Tetragonal TaFe6Al from first principles

TaFe6Al was derived from TaFe6Ga (P4/mmm; itself a constructed crystal) by replacing Ga by Al.

Method
Structure relaxed by PBEsol in the program VASP. Also run on that structure: LAK (VASP). Relaxed separately: the machine-learned potential PET-OMat-S.

Computing times, on virtual CPUs of a shared AMD EPYC server
Method | k-points | One run
PBEsol (VASP) | 11×11×5 | not given
LAK (VASP) | 11×11×5 | not given
PET-OMat-S | n/a | under 1 s on 1 CPU
PBEsol+DMFT (w2dynamics) | 12×12×6 | 18 min on 8 CPUs
One run is the wall time to compute the 8-atom cell from scratch, at fixed geometry with those k-points, plus any analysis of its bands, orbitals and charges, which differs between methods. DMFT's k-points and times are for primitive cells, which can have fewer atoms, and one run covers its bands and all the iterations of its loop.

The anisotropy is the energy with the spins across an axis, as a mean over such directions, less that with them along it. Here that axis is the crystal's main axis of symmetry. It is the spin-orbit part alone, with no dipolar or shape energy, for a perfectly ordered crystal at 0 K, from the magnetic force theorem on a finer k-mesh than the one listed (in the first method, 18×18×9). In tests on 17 metals, PBEsol gave the measured sign for 16, but came within a factor of two for only 10. The spins were started parallel, and another order may lie lower. A review of the runs doubts the formation energy from LAK (VASP), as the result may owe much to the strain of another method's geometry.

Properties
Property | PBEsol | PET-OMat-S | LAK
Formation energy (eV/atom) | −0.116 | −0.111 | n/a
Spin moment per atom (μB) | 1.42 | n/a | 1.58
Volume per atom (Å³) | 11.96 | 12.46 | n/a
Magnetocrystalline anisotropy (positive for an easy axis), in meV/atom | 0.050 | n/a | n/a

It has no band gap in PBEsol, and the states at the Fermi level are mainly Fe d. Dynamical mean-field theory (PBEsol+DMFT in w2dynamics; U = 6.6 eV and J = 0.82 eV on Fe d) describes the paramagnet at 600 K. Such results depend on U and J. The paramagnet is a metal whose carriers scatter off the localised d electrons of Fe, so no mass enhancement is given. It has unscreened d moments of up to 1.5 μB.

Stability
At 0 K, PET-OMat-S finds it unstable against strain.

Structure
The crystal is tetragonal (P4/mmm). Its primitive cell in extended XYZ format, in Å:
8
Lattice="0 2.511 -2.511 0 2.511 2.511 7.5902 0 0" pbc="T T T"
Fe 0 2.511 0
Fe 3.795 2.511 0
Fe 1.984 1.255 1.255
Fe 5.606 1.255 1.255
Fe 1.984 1.255 -1.255
Fe 5.606 1.255 -1.255
Al 3.795 0 0
Ta 0 0 0